Relaxed structures: LaCo4Ga

In LaCo4Ga, one Ga atom in 6 was replaced by Zn or Cd. All runs used one cell of 36 atoms, in which the atoms and the lattice relaxed.

LaCo4Ga (P-6m2), spin-polarized, relaxed in PBEsol:
{"group": "P-6m2", "cell": {"a": 5.114, "c": 3.811}, "sites": [["Co", "1e", "2/3", "1/3", 0], ["Co", "3k", 0.5047, 0.0094, 0.5], ["Ga", "1c", "1/3", "2/3", 0], ["La", "1a", 0, 0, 0]]}

LaCo4Ga (P-6m2), spin-polarized, relaxed in r2SCAN (doubtful):
{"group": "P-6m2", "cell": {"a": 5.221, "c": 3.863}, "sites": [["Co", "1e", "2/3", "1/3", 0], ["Co", "3k", 0.5051, 0.0102, 0.5], ["Ga", "1c", "1/3", "2/3", 0], ["La", "1a", 0, 0, 0]]}

Zn substituting for Ga in LaCo4Ga (P-6m2), 1 in 6, spin-polarized, relaxed in PBEsol:
{"group": "R32", "cell": {"a": 8.84, "c": 22.946}, "sites": [["Co", "9d", 0, 0.6666, 0], ["Co", "9e", 0, 0.6668, 0.5], ["Co", "18f", 0.0001, 0.8292, 0.0839], ["Co", "18f", 0.0004, 0.829, 0.4166], ["Co", "18f", 0.0005, 0.8288, 0.2502], ["Ga", "3b", 0, 0, 0.5], ["Ga", "6c", 0, 0, 0.1672], ["Ga", "6c", 0, 0, 0.3334], ["La", "9d", 0, 0.3301, 0], ["La", "9e", 0, 0.3333, 0.5], ["Zn", "3a", 0, 0, 0]]}

Zn substituting for Ga in LaCo4Ga (P-6m2), 1 in 6, spin-polarized, relaxed in r2SCAN (doubtful):
{"group": "R32", "cell": {"a": 9.013, "c": 23.253}, "sites": [["Co", "9d", 0, 0.6616, 0], ["Co", "9e", 0, 0.666, 0.5], ["Co", "18f", 0.0001, 0.8295, 0.0842], ["Co", "18f", 0.0002, 0.8279, 0.4168], ["Co", "18f", 0.0004, 0.8285, 0.2506], ["Ga", "3b", 0, 0, 0.5], ["Ga", "6c", 0, 0, 0.1679], ["Ga", "6c", 0, 0, 0.3339], ["La", "9d", 0, 0.3272, 0], ["La", "9e", 0, 0.3337, 0.5], ["Zn", "3a", 0, 0, 0]]}

Cd substituting for Ga in LaCo4Ga (P-6m2), 1 in 6, spin-polarized, relaxed in PBEsol:
{"group": "R32", "cell": {"a": 8.886, "c": 23.041}, "sites": [["Cd", "3a", 0, 0, 0], ["Co", "9d", 0, 0.6673, 0], ["Co", "9e", 0, 0.6762, 0.5], ["Co", "18f", 0.0001, 0.8313, 0.4158], ["Co", "18f", 0.0006, 0.8226, 0.0867], ["Co", "18f", 0.0009, 0.8285, 0.2497], ["Ga", "3b", 0, 0, 0.5], ["Ga", "6c", 0, 0, 0.1674], ["Ga", "6c", 0, 0, 0.332], ["La", "9d", 0, 0.3366, 0], ["La", "9e", 0, 0.3351, 0.5]]}

Cd substituting for Ga in LaCo4Ga (P-6m2), 1 in 6, spin-polarized, relaxed in r2SCAN (doubtful):
{"group": "R32", "cell": {"a": 9.155, "c": 23.262}, "sites": [["Cd", "3a", 0, 0, 0], ["Co", "9d", 0, 0.6581, 0], ["Co", "9e", 0, 0.6849, 0.5], ["Co", "18f", 0.0017, 0.836, 0.5849], ["Co", "18f", 0.003, 0.8294, 0.7518], ["Co", "18f", 0.0031, 0.812, 0.9142], ["Ga", "3b", 0, 0, 0.5], ["Ga", "6c", 0, 0, 0.1641], ["Ga", "6c", 0, 0, 0.3306], ["La", "9d", 0, 0.3384, 0], ["La", "9e", 0, 0.3348, 0.5]]}
